Relaxed structures: LaPtAs

In LaPtAs, one La atom in 12 was replaced by Ba or Hf. All runs used one cell of 36 atoms, in which the atoms and the lattice relaxed.

Ba substituting for La in LaPtAs (P-6m2), 1 in 12, relaxed in r2SCAN (VASP):
{"group": "R32", "cell": {"a": 15.131, "c": 12.418}, "sites": [["As", "9e", 0, 0.3324, 0.5], ["As", "9e", 0, 0.8332, 0.5], ["As", "18f", 0.0002, 0.8323, 0.8279], ["Ba", "3a", 0, 0, 0], ["La", "6c", 0, 0, 0.3344], ["La", "9d", 0, 0.5001, 0], ["La", "18f", 0.0014, 0.5005, 0.6672], ["Pt", "9e", 0, 0.1663, 0.5], ["Pt", "9e", 0, 0.667, 0.5], ["Pt", "18f", 0.0002, 0.1685, 0.8263]]}

Ba substituting for La in LaPtAs (P-6m2), 1 in 12, relaxed in PBEsol (VASP):
{"group": "R32", "cell": {"a": 15.019, "c": 12.215}, "sites": [["As", "9e", 0, 0.3325, 0.5], ["As", "9e", 0, 0.8331, 0.5], ["As", "18f", 0.0002, 0.8325, 0.8275], ["Ba", "3a", 0, 0, 0], ["La", "6c", 0, 0, 0.3348], ["La", "9d", 0, 0.5001, 0], ["La", "18f", 0.0018, 0.5008, 0.6673], ["Pt", "9e", 0, 0.1663, 0.5], ["Pt", "9e", 0, 0.6668, 0.5], ["Pt", "18f", 0.0002, 0.1682, 0.8265]]}

Hf substituting for La in LaPtAs (P-6m2), 1 in 12, relaxed in r2SCAN (VASP):
{"group": "R32", "cell": {"a": 15.059, "c": 12.165}, "sites": [["As", "9e", 0, 0.337, 0.5], ["As", "9e", 0, 0.8372, 0.5], ["As", "18f", 0.0028, 0.833, 0.1663], ["Hf", "3a", 0, 0, 0], ["La", "6c", 0, 0, 0.3235], ["La", "9d", 0, 0.4958, 0], ["La", "18f", 0.0089, 0.5054, 0.3352], ["Pt", "9e", 0, 0.1687, 0.5], ["Pt", "9e", 0, 0.6701, 0.5], ["Pt", "18f", 0.0015, 0.1582, 0.8658]]}

Hf substituting for La in LaPtAs (P-6m2), 1 in 12, relaxed in PBEsol (VASP):
{"group": "R32", "cell": {"a": 14.955, "c": 11.945}, "sites": [["As", "9e", 0, 0.3369, 0.5], ["As", "9e", 0, 0.8371, 0.5], ["As", "18f", 0.0029, 0.8339, 0.1666], ["Hf", "3a", 0, 0, 0], ["La", "6c", 0, 0, 0.3231], ["La", "9d", 0, 0.4958, 0], ["La", "18f", 0.0109, 0.5066, 0.3359], ["Pt", "9e", 0, 0.1684, 0.5], ["Pt", "9e", 0, 0.6698, 0.5], ["Pt", "18f", 0.0014, 0.16, 0.8684]]}
